Relaxed structures: InAs0.9375P0.0625/MgS0.375Se0.125Te0.5 on InAs(110)

Each layer is strained to the substrate's lattice, and an alloy is one quasirandom cell.

Bulk InAs0.9375P0.0625, strained in its (110) plane (InAs0.9375P0.0625), relaxed in r2SCAN+rVV10:
{"group": "Pmm2", "cell": {"a": 8.575, "b": 8.607, "c": 12.172}, "sites": [["As", "1a", 0, 0, 0.3751], ["As", "1a", 0, 0, 0.8751], ["As", "1b", 0, 0.5, 0.3751], ["As", "1b", 0, 0.5, 0.8747], ["As", "1c", 0.5, 0, 0.3752], ["As", "1c", 0.5, 0, 0.8755], ["As", "1d", 0.5, 0.5, 0.3751], ["As", "4i", 0.2507, 0.2511, 0.6263], ["As", "4i", 0.2511, 0.2508, 0.124], ["In", "2e", 0.2504, 0, 0.7499], ["In", "2e", 0.2508, 0, 0.2489], ["In", "2f", 0.2501, 0.5, 0.2496], ["In", "2f", 0.2552, 0.5, 0.7531], ["In", "2g", 0, 0.2503, 0.9998], ["In", "2g", 0, 0.2507, 0.5008], ["In", "2h", 0.5, 0.25, 0.5001], ["In", "2h", 0.5, 0.2552, 0.9967], ["P", "1d", 0.5, 0.5, 0.8751]]}

Bulk MgS0.375Se0.125Te0.5, strained in its (110) plane (16 Mg, 6 S, 2 Se and 8 Te atoms), relaxed in r2SCAN+rVV10:
32
Lattice="8.6069 0 0 0 12.172 0 0 0 8.5854" pbc="T T T"
Mg 8.433 0.182 1.084
Te 2.076 4.439 1.13
Te 6.526 4.445 1.129
Mg 4.3 6.042 1.062
S 6.538 10.761 1.134
Te 2.113 10.78 1.158
Mg 4.527 0.004 1.26
Mg 8.605 6.258 1.309
S 8.526 1.449 3.248
S 4.371 1.468 3.244
Mg 2.127 2.622 3.208
Mg 6.649 9.276 3.15
Te 4.359 7.687 3.265
S 8.545 7.685 3.304
Mg 6.469 2.853 3.398
Mg 1.957 9.099 3.372
Mg 8.433 6.078 5.208
Mg 4.307 12.109 5.156
Mg 8.56 0.114 5.337
S 6.544 4.448 5.309
Te 2.102 4.46 5.289
Se 6.499 10.748 5.287
Se 2.075 10.802 5.297
Mg 4.518 5.862 5.355
Mg 6.658 3.024 7.331
Te 4.348 7.691 7.449
Mg 2.126 9.323 7.387
S 8.535 1.425 7.47
Te 4.37 1.451 7.475
Mg 1.951 2.831 7.497
Te 8.539 7.672 7.5
Mg 6.454 9.492 7.565

A superlattice of the two layers (30 As, 32 In, 32 Mg, 2 P, 12 S, 4 Se and 16 Te atoms), relaxed in r2SCAN:
128
Lattice="8.6069 0 0 0 12.172 0 0 0 34.3215" pbc="T T T"
As 2.132 4.535 1.045
As 6.478 4.529 0.965
As 2.137 10.703 0.974
As 6.465 10.679 1.016
In 8.591 0.027 1.107
In 4.314 5.999 1.197
In 8.597 6.039 1.22
In 4.312 12.142 1.21
As 8.602 1.59 3.215
In 2.15 3.114 3.241
In 6.458 3.117 3.174
As 4.309 7.692 3.211
As 8.602 7.698 3.245
In 2.146 9.218 3.15
In 6.461 9.241 3.227
As 4.309 1.592 3.264
In 8.564 0.009 5.339
As 6.452 4.634 5.337
As 2.157 10.707 5.332
In 4.35 0.019 5.38
As 2.155 4.639 5.384
In 4.305 6.17 5.366
In 8.606 6.156 5.387
P 6.454 10.702 5.357
As 4.313 1.567 7.517
As 8.599 1.564 7.481
In 2.152 3.085 7.506
In 6.457 3.102 7.482
As 4.315 7.695 7.509
As 8.597 7.69 7.526
In 2.151 9.197 7.489
In 6.458 9.237 7.475
As 6.458 4.626 9.634
In 4.312 6.154 9.65
As 2.15 10.72 9.641
In 4.307 0.065 9.683
In 8.603 0.072 9.659
As 2.151 4.629 9.651
In 8.601 6.159 9.679
As 6.458 10.712 9.675
As 4.307 1.583 11.837
As 8.604 1.58 11.822
In 2.151 3.114 11.809
In 6.457 3.111 11.785
As 4.309 7.674 11.803
As 8.602 7.666 11.849
In 2.149 9.185 11.781
In 6.458 9.21 11.858
As 6.451 4.651 13.928
As 2.154 10.738 13.903
P 6.455 10.727 13.947
In 4.352 0.04 13.985
In 8.56 0.03 13.967
As 2.156 4.64 13.962
In 4.308 6.19 13.981
In 8.603 6.172 14.034
In 2.146 2.905 15.934
In 6.462 2.966 15.924
In 2.143 9.128 15.959
In 6.468 9.218 16.01
As 4.328 7.696 16.135
As 4.334 1.461 16.188
As 8.578 1.453 16.167
As 8.584 7.678 16.203
Mg 4.305 6.125 18.166
Mg 4.513 0 18.341
Te 2.114 4.465 18.303
S 6.488 10.665 18.28
Mg 8.41 0.057 18.363
Te 6.493 4.476 18.357
Mg 8.603 6.275 18.374
Te 2.131 10.698 18.35
Mg 6.629 9.219 20.311
S 4.373 1.396 20.387
Mg 2.152 2.575 20.352
S 8.534 7.63 20.43
S 8.539 1.406 20.464
Te 4.357 7.633 20.455
Mg 6.454 2.788 20.568
Mg 1.96 9.013 20.556
Mg 8.407 6.012 22.311
Mg 4.326 12.037 22.307
Te 2.088 4.407 22.43
Se 6.521 10.696 22.444
Mg 8.582 0.059 22.536
S 6.525 4.391 22.465
Mg 4.499 5.8 22.52
Se 2.09 10.742 22.456
Mg 6.657 2.987 24.49
Mg 2.146 9.257 24.54
Te 4.374 1.401 24.611
S 8.533 1.389 24.64
Mg 1.957 2.77 24.64
Te 4.363 7.633 24.609
Te 8.55 7.615 24.596
Mg 6.468 9.432 24.713
Mg 8.419 0.144 26.822
Mg 4.297 6.005 26.813
S 6.524 10.724 26.841
Te 2.087 4.382 26.857
Te 6.519 4.399 26.869
Te 2.096 10.727 26.883
Mg 0.004 6.197 26.971
Mg 4.5 12.127 26.982
Mg 6.646 9.236 28.838
Mg 2.147 2.567 28.943
S 4.372 1.399 28.972
S 8.537 1.401 28.981
Te 4.362 7.644 29.017
S 8.54 7.635 28.962
Mg 6.463 2.783 29.125
Mg 1.956 9.043 29.092
Mg 8.409 5.982 30.816
Mg 4.314 12.043 30.89
Te 2.077 4.394 31.009
S 6.525 4.376 31.021
Se 2.086 10.738 31.032
Se 6.523 10.713 30.964
Mg 8.593 0.088 31.087
Mg 4.489 5.758 31.053
Te 4.337 1.516 33.138
Mg 6.663 3.071 33.141
Te 8.585 7.567 33.102
Mg 2.142 9.284 33.146
Mg 6.457 9.318 33.141
S 8.569 1.468 33.186
Te 4.315 7.571 33.151
Mg 1.946 2.929 33.344
